Relaxed structures: In0.5Ga0.5As0.8125P0.1875/In0.5Al0.25Ga0.25As0.3125P0.6875 on InP(001)

Each layer is strained to the substrate's lattice, and an alloy is one quasirandom cell.

Bulk In0.5Al0.25Ga0.25As0.3125P0.6875, strained in its (001) plane (4 Al, 5 As, 4 Ga, 8 In and 11 P atoms), relaxed in r2SCAN+rVV10:
32
Lattice="8.3226 0 0 0 8.3226 0 0 0 11.1082" pbc="T T T"
Ga 4.154 8.246 0.641
In 4.196 4.243 0.696
In 8.282 4.207 0.724
In 0.01 8.278 0.667
P 2.198 8.31 2.005
P 2.085 4.165 2.124
As 6.127 8.201 2.116
P 6.232 4.278 2.233
In 2.128 2.041 3.538
In 2.119 6.275 3.55
In 6.206 2.09 3.56
Al 6.212 6.224 3.577
P 8.214 6.347 4.867
P 0.004 1.986 4.975
P 4.276 6.231 4.971
P 4.167 2.094 5.076
Al 8.241 8.293 6.243
Ga 4.196 4.192 6.301
In 8.292 4.203 6.302
Ga 4.236 8.297 6.253
As 2.083 8.206 7.492
P 2.202 4.278 7.598
P 6.231 8.314 7.606
P 6.122 4.165 7.712
Ga 6.193 2.048 8.917
In 2.117 2.093 8.921
Al 2.166 6.228 8.949
Al 6.161 6.269 8.936
As 0.002 6.221 10.165
As 8.212 2.099 10.299
P 4.163 6.336 10.297
As 4.261 1.992 10.421

A superlattice of the two layers (5 Al, 25 As, 17 Ga, 26 In and 23 P atoms), relaxed in r2SCAN:
96
Lattice="8.3226 0 0 0 8.3226 0 0 0 33.9763" pbc="T T T"
Ga 8.299 4.187 0.635
Ga 4.198 4.192 0.702
Ga 4.249 8.264 0.755
In 8.256 8.292 0.75
As 2.071 4.19 1.963
As 6.264 4.243 2.07
As 2.196 8.296 2.088
P 6.141 8.218 2.199
Ga 6.251 6.24 3.54
In 2.132 2.123 3.553
In 6.2 2.069 3.558
In 2.066 6.203 3.619
P 8.19 6.243 4.927
As 0.006 2.065 5.044
As 4.284 6.14 5.039
As 4.165 2.182 5.192
In 8.275 4.231 6.491
In 8.273 8.238 6.51
Ga 4.209 4.218 6.56
In 4.194 8.27 6.576
As 2.166 4.282 7.93
As 6.156 4.175 8.047
As 2.051 8.194 8.056
As 6.258 8.312 8.169
In 2.111 2.111 9.424
Ga 6.216 2.121 9.438
Ga 2.061 6.199 9.46
Ga 6.262 6.203 9.465
P 8.316 6.126 10.725
As 8.215 2.198 10.828
As 4.17 6.241 10.818
As 4.274 2.073 10.935
Ga 4.199 4.207 12.215
Ga 8.277 4.244 12.183
In 8.253 8.251 12.163
Ga 4.242 8.269 12.251
As 2.16 0.002 13.539
As 2.076 4.179 13.484
As 6.236 4.292 13.623
P 6.168 8.2 13.652
In 6.209 2.044 15.019
In 2.11 2.105 15.072
In 2.058 6.239 15.084
Ga 6.24 6.296 15.088
P 8.213 6.252 16.435
As 4.241 6.319 16.548
As 8.302 2.097 16.555
As 4.179 2.013 16.66
In 8.269 4.253 18.024
In 0 8.257 17.998
Ga 4.146 8.289 18.015
In 4.191 4.205 18.1
P 2.179 8.299 19.355
P 2.051 4.187 19.471
As 6.133 8.226 19.468
P 6.253 4.274 19.585
In 2.103 2.048 20.867
In 6.225 2.098 20.919
Al 6.211 6.232 20.913
In 2.115 6.279 20.909
P 8.206 6.353 22.212
P 0.009 1.993 22.338
P 4.278 6.234 22.308
P 4.158 2.101 22.396
Ga 4.195 4.193 23.634
In 8.293 4.213 23.648
Ga 4.235 8.306 23.58
Al 8.241 8.296 23.583
As 2.083 8.207 24.82
P 2.206 4.279 24.936
P 6.23 8.317 24.932
P 6.118 4.167 25.047
Ga 6.194 2.044 26.242
In 2.117 2.088 26.251
Al 2.17 6.234 26.274
Al 6.161 6.275 26.262
As 0.005 6.223 27.486
As 8.211 2.097 27.622
P 4.165 6.349 27.616
As 4.265 1.975 27.742
In 4.197 4.239 29.082
Ga 4.159 8.239 29.093
In 0.015 8.277 29.095
In 8.282 4.208 29.15
P 2.192 8.314 30.45
P 2.106 4.15 30.517
P 6.21 4.281 30.627
As 6.15 8.188 30.563
In 2.126 6.246 31.946
In 2.148 2.058 31.974
In 6.206 2.105 31.958
Al 6.217 6.194 32.007
P 8.239 6.168 33.275
P 8.32 2.148 33.365
P 4.264 6.238 33.385
P 4.198 2.06 33.512
